Relaxed structures: F-43m ZnSe(100) on Fdd2 Sr3P4(100)

6 cells of ZnSe(100) on 2 of Sr3P4(100), with [010] along [001]; the film is strained by +3.4% and +2.5% in the plane and −3.4% along its normal. The learned potential PET-MAD placed the film on the substrate, for up to three pairs of terminations. DFT then relaxed up to 6 Å on each side of the interface, with the rest of the substrate held and the rest of the film rigid, and the same atoms of each slab alone.

The interface (56 P, 42 Se, 42 Sr and 42 Zn atoms), relaxed in r2SCAN+rVV10:
182
Lattice="5.837 0 0 0 17.3558 0 0 0 60.48" pbc="T T F"
P 2.603 7.118 7.832
P 5.522 15.796 7.832
P 5.347 0.241 8.975
P 2.429 8.919 8.975
Sr 5.351 8.123 9.107
Sr 2.432 16.801 9.107
Sr 5.458 2.856 10.052
Sr 2.539 11.534 10.052
Sr 2.62 6.004 10.454
Sr 5.539 14.682 10.454
P 0.186 0.192 11.218
P 5.632 5.669 11.2
P 3.105 8.87 11.218
P 2.713 14.347 11.2
P 1.881 1.604 11.634
P 4.799 10.282 11.634
P 4.3 4.357 12.403
P 1.382 13.035 12.403
Sr 4.38 1.399 13.454
Sr 1.416 4.29 13.51
Sr 4.444 7.356 13.522
Sr 1.461 10.077 13.454
Sr 4.334 12.968 13.51
Sr 1.525 16.034 13.522
P 4.368 4.319 14.636
P 1.45 12.997 14.636
P 1.404 7.342 14.793
P 4.322 16.02 14.793
P 5.782 3.003 15.744
P 2.863 11.681 15.744
P 5.828 8.658 15.901
P 2.909 17.336 15.901
Sr 2.927 2.921 17.02
Sr 0.008 11.599 17.02
Sr 5.815 0 17.052
Sr 0.008 5.757 17.085
Sr 2.897 8.678 17.052
Sr 2.927 14.435 17.085
P 2.909 0.02 18.204
P 5.828 8.697 18.204
P 2.863 5.675 18.361
P 5.782 14.353 18.361
P 4.322 1.336 19.312
P 1.404 10.014 19.312
P 1.45 4.359 19.469
P 4.368 13.037 19.469
Sr 1.467 1.418 20.588
Sr 4.356 4.339 20.62
Sr 4.386 10.096 20.588
Sr 1.438 13.017 20.62
Sr 1.467 7.26 20.653
Sr 4.386 15.938 20.653
P 1.45 4.319 21.771
P 4.368 12.997 21.771
P 4.322 7.342 21.929
P 1.404 16.02 21.929
P 2.863 3.003 22.879
P 5.782 11.681 22.879
P 2.909 8.658 23.037
P 5.828 17.336 23.037
Sr 2.897 0 24.188
Sr 0.008 2.921 24.155
Sr 2.927 5.757 24.221
Sr 5.815 8.678 24.188
Sr 2.927 11.599 24.155
Sr 0.008 14.435 24.221
P 5.828 0.02 25.339
P 2.909 8.697 25.339
P 5.782 5.675 25.497
P 2.863 14.353 25.497
P 1.404 1.336 26.447
P 4.322 10.014 26.447
P 4.368 4.359 26.605
P 1.45 13.037 26.605
Sr 4.376 1.424 27.727
Sr 1.43 4.321 27.738
Sr 1.487 10.082 27.699
Sr 4.404 7.241 27.767
Sr 4.369 13.025 27.753
Sr 1.441 15.945 27.811
P 4.341 4.341 28.915
P 1.476 12.98 28.934
P 1.458 7.26 29.032
P 4.327 15.998 29.082
P 5.751 3.032 29.983
P 0.029 8.685 30.023
P 2.921 11.654 30.046
P 2.808 0.034 30.086
Sr 2.909 8.65 31.224
Sr 0.087 11.529 31.278
Sr 3.02 14.422 31.314
Sr 5.599 0.179 31.372
Sr 2.896 2.987 31.418
Sr 0.163 5.716 31.434
P 5.654 8.6 32.233
P 2.479 17.117 32.269
Se 0.15 14.31 32.788
Se 3.256 5.994 33.021
Se 0.493 3.335 33.398
P 3.726 1.03 33.52
P 1.299 9.698 33.479
Zn 2.174 7.72 34.499
Zn 4.889 4.839 34.646
Zn 1.417 13.955 34.743
Zn 2.065 2.142 34.774
Zn 4.617 16.888 34.964
Zn 5.562 10.223 35.051
Se 0.598 6.392 35.939
Se 3.379 14.993 35.914
Se 3.637 9.205 36.039
Se 0.633 0.566 36.138
Se 3.519 3.537 36.199
Se 0.61 12.193 36.192
Zn 2.016 5.005 37.407
Zn 5.059 7.756 37.433
Zn 2.184 10.673 37.433
Zn 4.879 13.627 37.429
Zn 5.003 2.059 37.462
Zn 2.049 16.465 37.464
Se 3.525 0.564 38.79
Se 0.623 3.508 38.807
Se 3.532 6.395 38.797
Se 0.645 9.278 38.773
Se 3.525 12.161 38.812
Se 0.563 15.026 38.785
Zn 2.069 2.037 40.15
Zn 4.988 4.93 40.15
Zn 2.069 7.822 40.15
Zn 4.988 10.715 40.15
Zn 2.069 13.608 40.15
Zn 4.988 16.5 40.15
Se 0.61 0.591 41.514
Se 3.528 3.484 41.514
Se 0.61 6.376 41.514
Se 3.528 9.269 41.514
Se 0.61 12.162 41.514
Se 3.528 15.054 41.514
Zn 4.988 2.037 42.878
Zn 2.069 4.93 42.878
Zn 4.988 7.822 42.878
Zn 2.069 10.715 42.878
Zn 4.988 13.608 42.878
Zn 2.069 16.5 42.878
Se 3.528 0.591 44.241
Se 0.61 3.484 44.241
Se 3.528 6.376 44.241
Se 0.61 9.269 44.241
Se 3.528 12.162 44.241
Se 0.61 15.054 44.241
Zn 2.069 2.037 45.605
Zn 4.988 4.93 45.605
Zn 2.069 7.822 45.605
Zn 4.988 10.715 45.605
Zn 2.069 13.608 45.605
Zn 4.988 16.5 45.605
Se 0.61 0.591 46.969
Se 3.528 3.484 46.969
Se 0.61 6.376 46.969
Se 3.528 9.269 46.969
Se 0.61 12.162 46.969
Se 3.528 15.054 46.969
Zn 4.968 2.051 48.325
Zn 2.085 4.913 48.323
Zn 4.968 7.837 48.325
Zn 2.085 10.698 48.323
Zn 4.968 13.622 48.325
Zn 2.085 16.483 48.323
Se 3.527 0.588 49.714
Se 0.61 3.482 49.705
Se 3.527 6.373 49.714
Se 0.61 9.267 49.705
Se 3.527 12.158 49.714
Se 0.61 15.053 49.705
Zn 1.699 1.664 50.964
Zn 5.359 5.293 50.967
Zn 1.699 7.449 50.964
Zn 5.359 11.078 50.967
Zn 1.699 13.234 50.964
Zn 5.359 16.863 50.967
Se 0.597 0.6 52.669
Se 0.597 6.386 52.669
Se 0.597 12.171 52.669

The strained slab of F-43m ZnSe(100) alone (42 Se and 42 Zn atoms), relaxed in r2SCAN+rVV10:
84
Lattice="5.837 0 0 0 17.3558 0 0 0 33.6" pbc="T T F"
Se 0.581 3.447 7.011
Se 0.583 9.234 7.012
Se 0.582 15.02 7.01
Zn 1.683 2.386 8.716
Zn 5.345 4.54 8.716
Zn 1.682 8.171 8.719
Zn 5.344 10.327 8.716
Zn 1.683 13.957 8.716
Zn 5.344 16.112 8.714
Se 0.594 0.568 9.975
Se 3.513 3.46 9.966
Se 0.595 6.353 9.977
Se 3.512 9.247 9.966
Se 0.595 12.139 9.976
Se 3.512 15.033 9.965
Zn 4.948 1.993 11.354
Zn 2.076 4.926 11.356
Zn 4.947 7.778 11.354
Zn 2.075 10.712 11.355
Zn 4.946 13.564 11.354
Zn 2.075 16.497 11.355
Se 3.514 0.566 12.727
Se 0.596 3.458 12.696
Se 3.514 6.351 12.728
Se 0.595 9.243 12.696
Se 3.513 12.136 12.727
Se 0.596 15.029 12.696
Zn 2.056 2.013 14.071
Zn 4.974 4.905 14.071
Zn 2.056 7.798 14.071
Zn 4.974 10.691 14.071
Zn 2.056 13.583 14.071
Zn 4.974 16.476 14.071
Se 0.597 0.566 15.435
Se 3.515 3.459 15.435
Se 0.597 6.352 15.435
Se 3.515 9.244 15.435
Se 0.597 12.137 15.435
Se 3.515 15.03 15.435
Zn 4.974 2.013 16.799
Zn 2.056 4.905 16.799
Zn 4.974 7.798 16.799
Zn 2.056 10.691 16.799
Zn 4.974 13.583 16.799
Zn 2.056 16.476 16.799
Se 3.515 0.566 18.163
Se 0.597 3.459 18.163
Se 3.515 6.352 18.163
Se 0.597 9.244 18.163
Se 3.515 12.137 18.163
Se 0.597 15.03 18.163
Zn 2.056 2.013 19.526
Zn 4.974 4.905 19.526
Zn 2.056 7.798 19.526
Zn 4.974 10.691 19.526
Zn 2.056 13.583 19.526
Zn 4.974 16.476 19.526
Se 0.597 0.566 20.89
Se 3.515 3.459 20.89
Se 0.597 6.352 20.89
Se 3.515 9.244 20.89
Se 0.597 12.137 20.89
Se 3.515 15.03 20.89
Zn 4.954 2.027 22.246
Zn 2.072 4.888 22.245
Zn 4.954 7.812 22.246
Zn 2.072 10.673 22.245
Zn 4.954 13.597 22.246
Zn 2.072 16.459 22.245
Se 3.514 0.563 23.635
Se 0.597 3.457 23.626
Se 3.514 6.348 23.635
Se 0.597 9.243 23.626
Se 3.514 12.133 23.635
Se 0.597 15.028 23.626
Zn 1.686 1.639 24.885
Zn 5.346 5.268 24.888
Zn 1.686 7.424 24.885
Zn 5.346 11.053 24.888
Zn 1.686 13.21 24.885
Zn 5.346 16.839 24.888
Se 0.584 0.576 26.59
Se 0.584 6.361 26.59
Se 0.584 12.146 26.59

The interface (56 P, 42 Se, 42 Sr and 42 Zn atoms), relaxed in r2SCAN+rVV10:
182
Lattice="5.837 0 0 0 17.3558 0 0 0 57.6" pbc="T T F"
P 2.603 7.118 6.956
P 5.522 15.796 6.956
P 5.347 0.241 8.098
P 2.429 8.919 8.098
Sr 5.351 8.123 8.23
Sr 2.432 16.801 8.23
Sr 5.458 2.856 9.176
Sr 2.539 11.534 9.176
Sr 2.62 6.004 9.578
Sr 5.539 14.682 9.578
P 0.186 0.192 10.341
P 5.632 5.669 10.323
P 3.105 8.87 10.341
P 2.713 14.347 10.323
P 1.881 1.604 10.757
P 4.799 10.282 10.757
P 4.3 4.357 11.526
P 1.382 13.035 11.526
Sr 4.38 1.399 12.578
Sr 1.416 4.29 12.633
Sr 4.444 7.356 12.646
Sr 1.461 10.077 12.578
Sr 4.334 12.968 12.633
Sr 1.525 16.034 12.646
P 4.368 4.319 13.759
P 1.45 12.997 13.759
P 1.404 7.342 13.917
P 4.322 16.02 13.917
P 5.782 3.003 14.867
P 2.863 11.681 14.867
P 5.828 8.658 15.025
P 2.909 17.336 15.025
Sr 2.927 2.921 16.143
Sr 0.008 11.599 16.143
Sr 5.815 0 16.176
Sr 0.008 5.757 16.209
Sr 2.897 8.678 16.176
Sr 2.927 14.435 16.209
P 2.909 0.02 17.327
P 5.828 8.697 17.327
P 2.863 5.675 17.485
P 5.782 14.353 17.485
P 4.322 1.336 18.435
P 1.404 10.014 18.435
P 1.45 4.359 18.593
P 4.368 13.037 18.593
Sr 1.467 1.418 19.711
Sr 4.356 4.339 19.744
Sr 4.386 10.096 19.711
Sr 1.438 13.017 19.744
Sr 1.467 7.26 19.776
Sr 4.386 15.938 19.776
P 1.45 4.319 20.895
P 4.368 12.997 20.895
P 4.322 7.342 21.052
P 1.404 16.02 21.052
P 2.863 3.003 22.003
P 5.782 11.681 22.003
P 2.909 8.658 22.16
P 5.828 17.336 22.16
Sr 2.897 0 23.312
Sr 0.008 2.921 23.279
Sr 2.927 5.757 23.344
Sr 5.815 8.678 23.312
Sr 2.927 11.599 23.279
Sr 0.008 14.435 23.344
P 5.828 0.02 24.463
P 2.909 8.697 24.463
P 5.782 5.675 24.62
P 2.863 14.353 24.62
P 1.404 1.336 25.571
P 4.322 10.014 25.571
P 4.368 4.359 25.728
P 1.45 13.037 25.728
Sr 4.511 1.506 26.665
Sr 1.456 10.06 26.824
Sr 1.324 4.636 26.942
Sr 4.338 7.288 26.936
Sr 4.307 12.949 26.948
Sr 1.31 15.862 26.928
P 4.18 4.393 27.963
P 1.498 7.356 28.009
P 1.388 12.907 28.046
P 3.448 16.733 28.818
Sr 2.418 2.199 29.004
P 0.002 8.528 29.084
P 5.053 15.197 29.119
P 5.487 3.084 29.16
P 2.694 11.561 29.27
Sr 5.545 11.451 30.272
Sr 2.504 14.336 30.512
Sr 2.465 8.594 30.736
P 2.254 17.146 30.693
P 5.435 7.356 30.884
Sr 5.237 0.372 31.078
P 2.28 1.72 31.735
Sr 0.426 4.571 31.825
P 5.247 9.222 32.019
Zn 3.395 1.846 33.673
Zn 4.199 8.202 33.739
Se 5.278 11.981 34.065
Se 2.066 15.107 34.055
Se 2.12 9.234 34.217
Se 5.219 0.486 34.263
Se 2.095 3.674 34.443
Se 5.208 6.144 34.351
Zn 3.662 13.528 34.387
Zn 3.681 10.541 35.544
Zn 0.737 13.535 35.53
Zn 0.847 7.706 35.602
Zn 3.625 16.49 35.561
Zn 0.716 2.05 35.664
Zn 3.681 4.946 35.787
Se 2.247 12.119 36.907
Se 5.094 14.977 36.92
Se 2.184 0.524 36.972
Se 5.168 9.203 36.967
Se 5.099 3.407 37.073
Se 2.216 6.362 37.105
Zn 0.759 10.658 38.321
Zn 3.661 13.542 38.341
Zn 0.732 16.435 38.333
Zn 3.636 1.955 38.363
Zn 0.745 4.872 38.366
Zn 3.708 7.812 38.361
Se 5.126 0.535 39.702
Se 2.207 3.428 39.702
Se 5.126 6.321 39.702
Se 2.207 9.213 39.702
Se 5.126 12.106 39.702
Se 2.207 14.998 39.702
Zn 0.748 1.982 41.066
Zn 3.667 4.874 41.066
Zn 0.748 7.767 41.066
Zn 3.667 10.659 41.066
Zn 0.748 13.552 41.066
Zn 3.667 16.445 41.066
Se 2.207 0.535 42.43
Se 5.126 3.428 42.43
Se 2.207 6.321 42.43
Se 5.126 9.213 42.43
Se 2.207 12.106 42.43
Se 5.126 14.998 42.43
Zn 3.667 1.982 43.794
Zn 0.748 4.874 43.794
Zn 3.667 7.767 43.794
Zn 0.748 10.659 43.794
Zn 3.667 13.552 43.794
Zn 0.748 16.445 43.794
Se 5.126 0.535 45.158
Se 2.207 3.428 45.158
Se 5.126 6.321 45.158
Se 2.207 9.213 45.158
Se 5.126 12.106 45.158
Se 2.207 14.998 45.158
Zn 0.748 1.982 46.521
Zn 3.667 4.874 46.521
Zn 0.748 7.767 46.521
Zn 3.667 10.659 46.521
Zn 0.748 13.552 46.521
Zn 3.667 16.445 46.521
Se 2.211 0.525 47.886
Se 5.116 3.433 47.888
Se 2.211 6.311 47.886
Se 5.116 9.218 47.888
Se 2.211 12.096 47.886
Se 5.116 15.003 47.888
Zn 3.663 1.98 49.265
Zn 0.743 4.874 49.269
Zn 3.663 7.765 49.265
Zn 0.743 10.66 49.269
Zn 3.663 13.55 49.265
Zn 0.743 16.445 49.269
Se 5.263 0.679 50.68
Se 2.072 3.294 50.677
Se 5.263 6.464 50.68
Se 2.072 9.079 50.677
Se 5.263 12.249 50.68
Se 2.072 14.864 50.677
Zn 3.661 4.886 50.765
Zn 3.661 10.671 50.765
Zn 3.661 16.456 50.765

The strained slab of F-43m ZnSe(100) alone (42 Se and 42 Zn atoms), relaxed in r2SCAN+rVV10:
84
Lattice="5.837 0 0 0 17.3558 0 0 0 30.24" pbc="T T F"
Zn 3.666 1.984 6.788
Zn 3.665 7.77 6.787
Zn 3.665 13.554 6.789
Se 5.261 0.399 6.874
Se 2.072 3.57 6.874
Se 5.261 6.184 6.873
Se 2.072 9.355 6.873
Se 5.261 11.968 6.874
Se 2.072 15.141 6.874
Zn 0.75 1.982 8.281
Zn 3.669 4.873 8.288
Zn 0.75 7.767 8.28
Zn 3.669 10.659 8.288
Zn 0.75 13.553 8.28
Zn 3.669 16.445 8.289
Se 2.217 0.545 9.671
Se 5.119 3.417 9.671
Se 2.216 6.33 9.67
Se 5.119 9.203 9.671
Se 2.217 12.116 9.67
Se 5.119 14.988 9.671
Zn 3.669 1.981 11.039
Zn 0.75 4.873 11.022
Zn 3.668 7.766 11.038
Zn 0.75 10.659 11.022
Zn 3.668 13.551 11.039
Zn 0.75 16.444 11.022
Se 5.125 0.532 12.391
Se 2.207 3.425 12.391
Se 5.125 6.317 12.391
Se 2.207 9.21 12.391
Se 5.125 12.103 12.391
Se 2.207 14.995 12.391
Zn 0.747 1.978 13.755
Zn 3.666 4.871 13.755
Zn 0.747 7.764 13.755
Zn 3.666 10.656 13.755
Zn 0.747 13.549 13.755
Zn 3.666 16.442 13.755
Se 2.207 0.532 15.119
Se 5.125 3.425 15.119
Se 2.207 6.317 15.119
Se 5.125 9.21 15.119
Se 2.207 12.103 15.119
Se 5.125 14.995 15.119
Zn 3.666 1.978 16.482
Zn 0.747 4.871 16.482
Zn 3.666 7.764 16.482
Zn 0.747 10.656 16.482
Zn 3.666 13.549 16.482
Zn 0.747 16.442 16.482
Se 5.125 0.532 17.846
Se 2.207 3.425 17.846
Se 5.125 6.317 17.846
Se 2.207 9.21 17.846
Se 5.125 12.103 17.846
Se 2.207 14.995 17.846
Zn 0.747 1.978 19.21
Zn 3.666 4.871 19.21
Zn 0.747 7.764 19.21
Zn 3.666 10.656 19.21
Zn 0.747 13.549 19.21
Zn 3.666 16.442 19.21
Se 2.211 0.522 20.575
Se 5.115 3.429 20.576
Se 2.211 6.308 20.575
Se 5.115 9.215 20.576
Se 2.211 12.093 20.575
Se 5.115 15 20.576
Zn 3.662 1.976 21.953
Zn 0.742 4.871 21.957
Zn 3.662 7.761 21.953
Zn 0.742 10.656 21.957
Zn 3.662 13.547 21.953
Zn 0.742 16.442 21.957
Se 5.263 0.675 23.369
Se 2.071 3.291 23.366
Se 5.263 6.461 23.369
Se 2.071 9.076 23.366
Se 5.263 12.246 23.369
Se 2.071 14.861 23.366
Zn 3.66 4.882 23.453
Zn 3.66 10.668 23.453
Zn 3.66 16.453 23.453
